Relaxed point defects in KBiC2O6 (C2/c)

Each is one defect in a periodic cell, named by the atoms that it adds and removes. Nearby atoms may have rearranged, and its site needn't be the most stable one. Unless it was free, the lattice is the bulk crystal's, which may come from another functional.

Bi in place of one K atom (Bi17C32K15O96, charge +2), loosely relaxed in r2SCAN:
160
Lattice="5.8491 -9.8018 6.5361 5.8491 9.8018 6.5361 -5.6737 0 13.078" pbc="T T T"
C 1.453 -0.982 1.642
O 0.221 0.071 3.781
O 3.288 1.041 4.028
C 0.254 1.093 4.58
K 2.236 3.634 4.91
O 3.995 -2.702 5.04
Bi 2.24 -0.983 4.957
C 4.166 1.109 5.019
O 0.619 -2.841 5.251
O 1.01 0.994 5.636
O 4.128 0.106 5.842
O 6.431 -6.657 7.244
O 3.195 4.801 7.21
O 3.028 -5.029 7.316
O 1.895 -1.013 7.309
O -1.207 -0.089 7.269
O 6.273 3.752 7.345
O 2.463 2.75 7.752
C 3.385 -6.08 7.932
O 6.533 -1.936 7.924
O 6.479 7.898 7.948
C -1.157 -1.122 8.049
C 3.176 3.767 7.988
Bi 5.075 -8.478 8.223
C 7.2 -6.136 8.18
Bi 5.052 -3.757 8.211
K 0.766 -3.625 8.199
Bi 0.735 0.993 8.196
K 5.118 1.27 8.193
Bi 5.145 5.821 8.213
C 7.155 3.778 8.323
C 2.68 -1.079 8.369
O 7.031 -4.9 8.528
O -0.847 2.825 8.496
O 3.382 7.554 8.601
O 3.323 -2.129 8.659
O 4.263 -5.974 8.911
O -0.264 -1.047 9.024
O 4.013 3.813 9.012
O 2.686 -0.043 9.135
O 7.161 4.855 9.05
O 1.81 -4.846 10.491
O -2.571 0.066 10.45
O 1.743 4.977 10.536
O 4.923 -3.85 10.616
O 6.142 0.004 10.577
O 0.421 1.095 10.584
O 4.839 5.934 10.607
O 9.32 0.758 10.73
O 5.466 -7.645 10.813
O 5.322 2.036 11.018
O 0.994 -2.854 11.138
O 9.875 -2.625 11.178
C 1.777 -3.824 11.291
C -2.597 1.078 11.254
C 6.096 1.09 11.304
C 1.759 6.004 11.323
Bi 8.034 -1.042 11.409
K -0.637 3.617 11.432
K 8.079 3.679 11.394
Bi 3.698 3.933 11.44
Bi 3.732 -5.84 11.5
K 3.668 -1.265 11.473
Bi -0.641 -0.966 11.456
K 3.731 8.461 11.495
C 5.752 -3.826 11.635
C 1.304 1.132 11.569
C 5.713 5.964 11.599
C 10.095 1.22 11.679
O 2.123 -7.708 11.765
O 6.542 -2.856 11.84
O 2.019 2.146 11.79
O -2.382 -2.698 11.877
O 2.676 -3.855 12.267
O 1.327 0.088 12.335
O -1.8 0.99 12.301
O 6.96 1.142 12.296
O 2.638 5.946 12.309
O 5.684 -4.829 12.445
O 5.695 4.939 12.387
O 10.298 0.429 12.698
O 3.389 -5.944 13.837
O 0.336 -4.937 13.753
O 4.778 -0.019 13.761
O 0.347 4.776 13.784
O -0.879 -1.088 13.868
O 3.415 3.771 13.865
O 7.806 -0.976 13.966
O -4.369 0.201 14.147
O 8.866 2.53 14.137
O 3.932 -2.019 14.323
O -0.437 2.771 14.405
O 3.999 7.642 14.399
C 0.338 -5.975 14.528
C 4.714 -1.066 14.557
Bi 6.641 0.98 14.627
C 0.325 3.766 14.592
K 2.329 -8.49 14.689
Bi 2.275 -3.908 14.732
K -2.01 -3.581 14.681
K 2.279 1.263 14.719
Bi 2.309 5.82 14.721
C 4.258 -5.977 14.836
K 6.68 -3.604 14.767
Bi -2.045 1.005 14.785
C 4.322 3.777 14.815
C -0.044 -1.077 14.873
C 8.757 -1.117 14.862
O 5.156 2.829 14.963
O 0.662 7.653 15.017
O 0.745 -2.034 15.125
O -3.442 2.965 15.307
O 1.201 -5.932 15.525
O -3.166 -1.118 15.475
O 9.112 -0.029 15.501
O 4.241 -4.956 15.628
O 5.564 -1.039 15.552
O 1.191 3.806 15.584
O 4.285 4.779 15.629
O -0.108 -0.042 15.662
O -1.024 -4.606 17.083
O 1.956 -3.803 17.146
O 3.307 0.145 17.076
O 6.372 1.018 17.12
O -1.102 5.071 17.125
O 1.989 5.977 17.129
O 2.548 -7.697 17.564
O 6.888 -2.778 17.666
O 2.582 2.166 17.732
Bi 0.949 -5.89 17.943
C 3.302 1.146 17.893
C -1.007 6.095 17.9
C -1.003 -3.768 18.045
K 0.937 -1.211 17.994
Bi 5.251 -0.954 18.012
K 5.248 3.632 17.968
Bi 0.899 3.968 18.014
K 0.913 8.567 17.992
O -0.944 -7.424 18.128
C 2.837 -3.782 18.131
C 7.226 1.089 18.122
C 2.816 6.051 18.154
O -0.747 2.093 18.254
O 3.532 -2.76 18.384
O 2.88 -4.855 18.862
O 7.208 0.078 18.935
O 4.176 1.059 18.892
O 2.848 5.008 18.922
O -0.126 5.994 18.88
O -0.136 -4.057 19.028
O 4.883 -1.053 20.439
O 1.908 -0.065 20.407
O 5.46 2.817 20.846
K 3.866 -3.648 21.213
C 1.764 -1.069 21.205
Bi 3.89 0.966 21.249
C 5.817 -1.113 21.384
O 2.229 2.792 21.669
O 5.895 -0.066 22.137
O 2.63 -1.168 22.19
